Relaxed structures: amorphous Ge68Pb14La10Ti8 oxide

A learned potential made each cell by melting and quenching, and DFT then relaxed it at 0 K.

A cell of the glass, with its volume free (Ge24La4O65Pb5Ti3), relaxed in r2SCAN+rVV10:
101
Lattice="11.4411 0 0 0 11.4411 0 0 0 11.4411" pbc="T T T"
Ge 11.099 0.984 0.068
O 10.872 8.619 0.125
O 6.835 5.81 0.323
O 7.982 8.662 0.255
O 3.078 7.233 0.608
O 5.192 0.884 0.755
O 4.482 3.555 0.818
Ti 8.55 5.216 0.82
O 9.722 1.582 1.002
Ge 9.461 8.333 1.1
O 0.638 0.124 1.191
Pb 0.864 6.268 1.422
O 5.365 8.764 1.42
O 9.558 6.662 1.518
Pb 8.139 0.05 1.672
Ge 4.214 1.987 1.727
O 2.441 2.216 1.734
O 0.08 4.051 1.933
Ge 3.702 8.235 1.886
O 8.071 4.184 2.204
O 2.617 9.458 2.359
O 9.511 9.545 2.438
Pb 5.711 5.018 2.546
Ge 1.498 3.362 2.682
O 2.441 4.837 2.937
O 3.867 0.525 3.062
O 5.318 2.556 3.08
La 9.801 2.89 3.067
La 1.556 11.192 3.156
O 3.998 7.153 3.274
O 9.233 0.633 3.705
O 0.74 2.267 3.831
O 6.655 0.16 3.96
O 1.288 7.002 3.956
Ge 5.183 1.059 4.06
Ge 2.893 6.068 4.193
O 9.448 7.522 4.163
Ge 9.739 9.239 4.212
O 6.756 6.259 4.416
O 4.422 5.076 4.608
O 0.03 9.406 4.588
O 9.294 4.872 4.841
Ge 8.399 6.398 4.951
Ge 8.06 0.51 5.064
O 7.751 2.418 5.168
O 8.638 10.079 5.277
Ge 1.016 8.03 5.37
O 10.324 2.606 5.633
O 1.707 0.712 5.684
O 4.645 1.35 5.712
O 1.976 3.611 5.743
O 2.515 8.921 5.705
Ti 0.696 2.35 5.943
Ti 5.539 5.669 5.893
Ge 8.837 3.563 5.994
O 2.486 6.153 5.969
O 5.432 9.652 6.042
O 7.118 4.583 6.516
Ge 3.176 0.805 6.614
O 8.231 6.934 6.637
O 11.331 7.425 6.604
O 7.473 0.453 6.741
O 4.894 7.146 6.661
Ge 4.058 8.791 6.656
Ge 2.805 4.644 6.924
O 4.567 4.388 7.037
Pb 7.264 9.706 7.306
O 3.598 10.782 7.434
La 5.951 2.484 7.529
O 9.195 4.06 7.674
O 3.25 2.056 7.813
O 0.66 2.439 7.775
Ge 8.195 5.577 7.843
Ge 10.747 7.451 8.29
O 3.408 8.648 8.35
O 2.184 4.83 8.501
O 10.398 9.124 8.7
O 9.37 6.471 8.844
O 1.523 0.138 8.871
O 6.863 5.237 8.951
Ge 2.728 10.272 9.014
Ge 1.773 1.871 9.096
O 5.802 1.353 9.385
O 0.422 6.78 9.422
Pb 11.15 4.343 9.538
La 2.65 6.905 9.771
O 1.501 9.276 9.946
O 4.437 5.139 10.115
O 5.682 7.684 10.131
O 3.064 2.39 10.25
Ge 11.231 9.668 10.17
Ge 5.988 5.94 10.269
O 0.435 2.142 10.416
O 3.755 10.74 10.359
O 10.394 11.165 10.456
Ge 5.196 0.259 10.554
O 6.421 10.405 10.617
Ge 3.336 3.95 10.975
O 9.433 4.354 11.094
O 1.892 4.871 11.216
Ge 6.261 8.836 11.371

A cell of the glass, with its volume free (Ge25La4O67Pb5Ti3), relaxed in r2SCAN+rVV10:
104
Lattice="11.4486 0 0 0 11.4486 0 0 0 11.4486" pbc="T T T"
Ge 2.438 3.17 0.114
O 6.963 8.65 0.243
O 3.2 4.791 0.271
O 1.896 7.228 0.376
O 2.594 10.087 0.415
O 10.325 5.638 0.829
O 9.327 10.104 1.05
Ge 9.974 0.253 1.253
Ge 2.384 8.598 1.368
O 7.897 4.088 1.508
O 0.26 0.215 1.598
O 5.562 5.763 1.576
O 2.167 2.746 1.866
O 10.663 3.039 1.894
Ge 9.588 4.432 1.868
O 6.53 10.928 1.982
O 3.764 8.257 2.37
La 6.139 8.643 2.399
O 9.031 1.018 2.509
Pb 4.046 1.163 2.544
Ge 6.835 5.089 2.543
O 1.083 9.007 2.508
Ge 0.733 3.21 2.784
O 7.655 6.66 2.792
O 1.002 4.945 2.909
Ge 0.945 10.723 2.923
Ge 7.467 0.42 3.044
Pb 3.699 5.412 3.303
O 6.607 1.886 3.461
O 9.502 5.086 3.482
O 2.534 11.114 3.522
O 8.569 8.678 3.738
Ge 9.053 6.884 3.912
O 10.776 7.302 3.921
O 6.299 4.455 4.073
O 0.653 2.279 4.226
Ge 0.534 6.079 4.225
O 11.238 10.987 4.219
O 4.126 2.799 4.334
O 5.294 10.014 4.337
O 2.076 6.788 4.528
O 7.775 11.16 4.666
Ge 5.815 2.794 4.78
O 4.8 6.978 4.837
La 3.133 8.967 4.857
Ge 8.662 9.697 5.144
Ge 0.124 0.932 5.283
Pb 9.157 3.336 5.298
O 11.353 4.816 5.325
O 8.513 6.437 5.575
Ti 5.909 10.684 5.887
O 5.428 1.091 6.006
O 10.096 1.338 6.108
O 7.255 8.947 6.133
O 6.902 3.023 6.202
O 9.89 9.711 6.29
O 1.383 0.718 6.431
Ge 4.611 6.553 6.512
O 1.538 9.373 6.578
Ge 7.679 7.348 6.818
O 4.448 10.249 6.813
O 3.991 4.926 6.87
Ge 0.085 5.07 7.049
O 0.526 6.726 7.024
O 3.476 7.687 7.234
O 7.306 11.349 7.26
La 3.338 0.958 7.367
O 6.142 6.729 7.41
Ti 6.815 1.583 7.508
O 10.003 4.239 7.487
O 1.355 3.999 7.57
Ti 1.41 8.196 7.784
La 9.834 11.073 8.094
Ge 2.866 4.62 8.192
O 8.631 7.248 8.277
O 8.405 2.086 8.364
O 11.141 8.785 8.578
O 5.53 1.627 8.835
Ge 9.741 3.073 8.808
O 11.094 1.926 8.88
O 3.353 3.119 8.962
Pb 4.684 9.014 8.957
O 2.467 5.962 9.235
Ge 10.079 7.59 9.236
O 3.372 11.209 9.33
O 11.072 6.106 9.446
O 2.311 8.794 9.402
O 8.531 10.226 9.7
O 5.812 4.309 9.791
Ge 4.901 2.893 9.922
O 0.477 11.023 9.927
Ge 2.118 10.376 10.183
O 9.554 3.961 10.288
Ge 0.203 1.275 10.441
O 4.569 7.179 10.659
Ge 10.939 4.98 10.784
O 9.493 7.865 10.846
O 1.821 1.584 10.927
O 0.828 3.877 10.89
Pb 6.617 6.113 10.868
Ge 3.086 6.317 10.871
O 10.073 1.21 11.222
Ge 8.476 9.304 11.151
O 4.153 2.409 11.441

A cell of the glass, with its volume free (Ge25La4O65Pb5Ti2), relaxed in r2SCAN+rVV10:
101
Lattice="11.4001 0 0 0 11.4001 0 0 0 11.4001" pbc="T T T"
O 5.902 4.394 0.155
O 8.35 3.455 0.279
O 1.732 2.207 0.538
O 11.083 3.63 0.529
Ge 9.614 4.592 0.534
O 3.058 11.054 0.474
O 1.119 9.289 0.849
Ge 1.346 11.086 0.917
O 6.928 7.523 0.964
Ge 2.536 3.651 1.078
O 5.413 0.603 1.261
O 8.625 0.882 1.261
O 9.833 9.598 1.319
O 5.112 9.039 1.432
Ge 4.407 10.653 1.601
La 6.68 2.685 1.674
O 3.951 2.986 2.013
O 10.893 7.094 1.981
Ge 11.272 8.793 1.966
O 1.845 4.934 2.092
Ge 8.817 10.764 2.11
O 9.261 5.068 2.228
Ge 6.754 8.44 2.444
O 0.758 0.117 2.518
O 7.248 10.161 2.64
Ge 9.526 6.621 3.013
O 3.54 10.599 3.109
O 8.316 7.849 3.216
O 8.12 2.897 3.717
O 0.282 9.125 3.651
O 9.602 11.106 3.656
O 1.91 2.898 3.847
Ge 4.043 2.936 3.818
Ge 2.045 4.732 3.819
O 5.771 8.063 3.889
O 5.765 2.625 3.952
O 6.597 5.325 4.044
Ti 0.014 11.046 4.139
Pb 10.187 3.469 4.21
O 3.764 4.638 4.312
O 9.971 6.341 4.678
Ge 3.545 10.377 4.83
O 0.082 1.32 4.945
Ge 7.05 3.786 4.86
O 1.192 5.662 4.909
Ge 6.286 6.777 4.956
O 3.676 1.798 5.168
O 1.999 11.233 5.187
Ge 1.832 1.688 5.254
O 3.007 8.721 5.313
Pb 8.35 9.911 5.398
O 5.034 10.651 5.632
O 8.636 4.338 5.734
La 0.554 7.694 5.734
O 8.124 0.71 5.936
O 10.782 10.102 5.852
O 7.618 7.131 6.041
O 4.934 6.66 6.121
O 6.074 3.632 6.352
Ge 8.944 5.974 6.394
La 5.828 1.249 6.53
Ge 3.774 7.879 6.668
O 1.678 2.659 6.755
Pb 3.856 4.644 7.097
O 10.313 6.85 7.101
O 10.271 2.344 7.236
Ge 8.946 1.187 7.428
O 2.536 6.876 7.367
Ge 11.186 10.421 7.573
O 0.876 0.341 7.936
Ge 0.478 2.049 7.902
O 0.7 9 7.896
O 4.265 8.88 7.985
O 8.607 5.513 8.145
O 7.016 10.028 8.076
O 9.577 11.025 8.094
O 7.613 1.925 8.228
O 4.79 0.311 8.478
Ge 5.331 10.067 8.69
O 5.107 4.783 9.033
Ti 9.94 6.658 9.095
O 9.55 8.498 9.154
O 0.794 2.783 9.432
O 0.225 6.435 9.428
Ge 8.059 9.332 9.404
La 7.443 3.981 9.5
Pb 1.859 7.89 9.547
O 6.948 8.021 9.832
O 9.778 1.777 10.152
O 5.132 9.784 10.419
Pb 4.493 1.356 10.582
O 8.172 10.587 10.631
O 6.83 1.714 10.691
Ge 4.66 5.222 10.691
O 9.272 5.725 10.655
Ge 8.397 0.932 10.852
O 4.488 6.977 10.861
Ge 0.089 2.158 10.954
O 3.079 4.513 11.044
O 0.252 0.358 11.137
Ge 5.746 8.204 11.165

A cell of the glass, with its volume free (Ge24La2O64Pb5Ti4), relaxed in r2SCAN+rVV10:
99
Lattice="11.4708 0 0 0 11.4708 0 0 0 11.4708" pbc="T T T"
O 9.381 11.215 0.057
O 5.591 2.531 0.169
Ti 3.094 6.683 0.372
Ge 3.952 3.08 0.542
O 11.239 3.804 1.116
O 3.977 4.706 1.312
Pb 9.769 5.851 1.328
O 2.7 2.26 1.409
Ge 8.654 0.223 1.548
O 1.843 6.071 1.454
O 4.06 7.695 1.493
O 6.894 0.034 1.602
O 1.694 9.76 1.689
O 9.097 1.872 1.949
O 8.05 4.65 1.992
Ge 2.681 4.957 2.684
Ge 0.129 3.38 2.779
O 9.413 10.691 2.767
O 4.295 0.82 2.944
Ge 6.024 0.872 2.884
O 6.596 2.53 2.942
Ge 8.364 3.193 2.899
O 0.892 1.854 3.091
Ge 4.081 7.819 3.235
Ge 1.069 9.169 3.222
O 11.139 8.117 3.295
Ti 2.781 1.815 3.414
O 5.819 7.107 3.394
O 1.117 4.668 3.49
O 3.451 3.494 3.585
O 10.086 3.544 3.645
O 4.652 9.489 3.566
O 8.625 7.591 3.742
O 3.6 6.065 3.759
O 2.382 8.231 3.93
La 5.694 4.573 3.97
O 0.566 10.681 4.012
Ge 10.305 10.93 4.234
O 6.515 0.091 4.402
Ge 7.08 7.6 4.48
O 7.975 3.855 4.612
Ge 10.13 7.83 4.794
O 10.361 5.969 4.876
Ge 5.53 10.21 4.869
O 9.846 0.956 5.045
O 2.537 1.347 5.238
O 9.715 9.644 5.268
Ti 9.568 4.477 5.36
O 6.715 9.013 5.452
O 6.748 6.286 5.65
Pb 1.84 6.386 5.709
O 5.216 3.592 5.886
O 0.156 8.001 6.019
O 10.746 3.418 6.345
O 4.601 10.554 6.292
Ge 10.352 1.71 6.544
O 9.156 7.556 6.505
O 3.493 7.782 6.541
O 1.849 10.281 6.532
Ge 1.918 0.571 6.647
Ge 3.343 9.452 6.895
O 8.688 4.902 7.121
O 0.29 0.954 7.206
Ge 7.381 6.034 7.267
Pb 8.392 9.715 7.252
Ge 5.01 3.803 7.548
Ge 10.708 7.588 7.5
O 9.016 1.854 7.69
O 3.304 4.263 7.845
O 5.963 5.247 8.067
O 11.443 6.17 8.112
O 2.817 0.934 8.15
O 7.453 7.373 8.43
O 5.607 2.523 8.562
O 10.205 8.803 8.626
O 3.603 9.659 8.653
La 10.201 4.419 8.958
Pb 4.705 7.196 9.009
O 9.62 11.099 9.034
Ge 8.98 1.205 9.387
Ge 3.278 11.234 9.379
Ge 2.594 4.231 9.456
O 0.918 3.875 9.659
O 7.366 1.043 10.017
Ge 5.752 1.682 10.081
O 4.721 0.27 10.197
O 9.926 2.41 10.195
O 3.288 5.677 10.195
Ge 7.689 7.094 10.253
O 3.326 2.913 10.362
Ti 9.793 9.741 10.371
O 8.912 5.842 10.453
O 2.013 10.958 10.588
O 8.406 8.634 10.742
O 6.076 6.871 10.785
O 2.381 8.082 10.87
O 11.306 9.186 11.168
Pb 0.534 2.05 11.285
Ge 1.524 9.483 11.445

A cell of the glass, with its volume free (Ge24La4O63Pb5Ti2), relaxed in r2SCAN+rVV10:
98
Lattice="11.519 0 0 0 11.519 0 0 0 11.519" pbc="T T T"
O 11.513 10.543 0.169
O 3.772 7.071 0.332
Ge 1.432 9.659 0.585
O 10.304 4.501 0.707
O 9.296 7.529 0.914
O 11.338 1.799 0.956
Ge 0.218 3.541 1.012
O 4.948 4.43 1.459
Ti 4.575 6.24 1.73
Pb 7.507 0.982 1.846
Pb 3.455 0.391 1.926
O 4.722 9.816 1.931
O 6.147 7.207 2.024
O 5.373 1.813 2.102
O 1.735 9.762 2.276
O 0.646 4.199 2.581
Pb 10.027 6.271 2.559
Ge 4.743 3.277 2.815
O 3.037 2.924 3.092
O 3.665 6.331 3.142
O 7.826 5.554 3.283
Ge 4.553 9.511 3.615
Ge 6.851 7.152 3.713
O 7.533 0.087 3.865
O 7.561 2.83 3.853
Ge 1.723 3.8 3.959
O 0.2 8.328 3.963
O 8.272 8.144 4.099
Ge 1.461 9.635 4.127
O 4.425 11.23 4.131
O 1.301 11.418 4.244
O 5.3 4.056 4.263
O 5.602 8.374 4.391
O 3.06 8.88 4.375
Ge 7.07 4.462 4.527
O 0.786 2.539 4.75
Ge 7.354 1.406 4.956
O 2.09 5.066 5.039
O 6.31 6.124 5.128
Ge 1.341 1.104 5.548
La 3.861 6.572 5.464
Ge 11.28 8.358 5.694
Ge 4.458 0.385 5.775
O 5.805 1.483 5.842
Ge 8.317 8.776 5.784
O 9.925 9.487 5.842
O 3.005 1.303 6.084
O 1.075 9.495 6.059
O 8.536 1.693 6.198
O 7.848 4.353 6.155
O 7.138 9.979 6.276
O 11.383 6.96 6.68
O 4.466 10.53 6.838
O 8.376 7.491 6.927
O 0.306 0.987 7.004
O 10.576 3.553 7.122
Ge 8.791 3.154 7.172
O 4.407 5.208 7.325
O 5.331 7.826 7.251
Ge 5.785 9.477 7.32
La 6.925 6.104 7.814
Pb 11.433 10.465 8.066
Ge 11.287 2.278 8.321
La 0.053 5.495 8.302
O 9.521 1.631 8.393
O 1.412 3.148 8.485
O 8.237 3.994 8.679
O 1.963 10.507 8.756
Ge 3.98 5.27 8.977
O 6.307 9.983 8.951
O 6.977 1.263 9.184
O 4.34 0.532 9.287
O 2.472 6.256 9.333
O 0.156 0.967 9.61
O 10.793 3.516 9.714
Ge 5.921 11.505 9.739
O 3.729 3.695 9.765
O 4.046 8.695 9.786
Ge 8.571 1.433 9.854
O 5.411 5.735 9.867
O 9.894 6.107 9.854
Ge 2.832 11.397 9.897
Ge 2.172 2.965 10.081
O 7.513 7.806 10.091
Ge 2.871 7.644 10.436
Ti 9.351 4.267 10.543
O 2.404 1.394 10.797
O 9.327 0.193 10.858
Pb 6.068 3.776 10.944
Ge 8.671 6.893 10.962
O 8.469 2.686 11.073
O 1.33 8.169 11.149
Ge 11.025 0.616 11.209
O 7.873 5.285 11.255
O 1.513 3.937 11.398
La 5.787 8.774 11.353
O 6.128 11.147 11.421
O 2.876 10.487 11.452

A cell of the glass, with its volume free (Ge24La4O65Pb5Ti3), relaxed in r2SCAN+rVV10:
101
Lattice="11.4307 0 0 0 11.4307 0 0 0 11.4307" pbc="T T T"
O 10.992 6.881 0.184
Ge 9.804 8.177 0.442
O 8.235 7.358 0.477
O 0.746 4.283 0.574
O 2.315 0.686 0.73
Pb 4.48 2.198 0.733
O 2.94 6.782 0.987
O 5.803 0.303 1.105
La 0.254 1.993 1.111
Ge 11.303 5.55 1.335
Pb 7.841 1.836 1.353
O 9.809 4.837 1.943
O 10.044 8.951 1.99
O 7.511 9.774 2.049
O 5.947 3.227 2.231
O 7.123 5.683 2.445
Ge 5.971 10.55 2.363
O 10.315 0.794 2.499
O 4.64 9.465 2.644
O 3.634 4.458 2.707
O 0.805 6.231 2.664
Ti 2.763 6.163 2.703
O 1.619 2.615 2.98
Ti 5.6 4.807 2.999
Ge 8.711 5.604 3.087
Ge 8.557 8.883 3.198
O 4.662 6.644 3.268
O 9.297 7.196 3.536
O 2.556 7.844 3.661
Ge 4.27 8.265 3.839
O 6.102 0.066 3.885
Pb 0.107 8.135 3.966
Ge 10.179 0.128 4.076
Ti 2.636 3.277 4.146
O 3.126 11.418 4.231
O 9.485 9.926 4.296
O 7.196 8.449 4.365
O 8.872 4.62 4.532
O 4.461 2.34 4.622
O 2.241 5.022 4.691
O 0.388 11.105 4.717
Ge 4.698 0.57 4.763
O 5.922 4.671 4.78
O 9.262 1.074 5.158
Ge 1.791 0.491 5.296
O 11.313 6.075 5.494
O 4.443 8.846 5.473
O 1.938 2.194 5.603
Ge 5.5 3.345 5.786
Ge 10.033 4.82 5.809
O 10.829 3.305 6.057
Ge 7.532 8.198 6.08
Ge 1.505 5.652 6.171
O 4.915 0.068 6.438
O 6.632 2.266 6.395
O 9.228 8.075 6.527
Ge 5.233 9.781 6.726
O 4.164 3.957 6.806
O 2.502 6.926 6.791
O 6.417 7.135 6.847
O 7.017 9.828 6.772
O 2.197 11.2 6.903
La 8.239 0.801 7.032
O 9.246 5.377 7.268
O 1.3 4.476 7.441
Ge 0.209 2.969 7.64
Ge 9.734 6.981 7.843
O 10.545 1.51 7.936
La 4.649 6.529 8.149
La 1.627 8.824 8.063
O 11.414 7.123 8.191
O 4.544 9.159 8.187
Ge 2.634 0.798 8.299
O 11.174 9.994 8.397
O 1.64 2.185 8.474
Ge 4.165 3.388 8.513
O 4.192 1.618 8.645
O 8.252 2.747 8.742
O 5.824 4.105 8.722
O 10.911 3.61 9.178
O 8.705 7.303 9.207
O 9.031 0.339 9.488
Ge 9.776 2.162 9.508
O 3.37 4.536 9.494
O 2.553 10.91 9.47
O 2.858 7.458 9.646
Ge 10.356 10.647 9.747
Ge 7.089 3.533 9.788
Pb 1.143 5.342 9.769
O 6.038 7.193 10.039
Pb 5.988 9.552 10.113
Ge 7.645 6.622 10.419
O 7.816 4.898 10.61
O 9.595 9.407 10.697
O 0.118 0.076 10.791
O 6.489 2.401 10.951
Ge 1.786 10.895 11.095
O 9.681 2.297 11.257
Ge 3.032 8.114 11.268
O 1.563 9.175 11.398
O 4.304 9.269 11.397
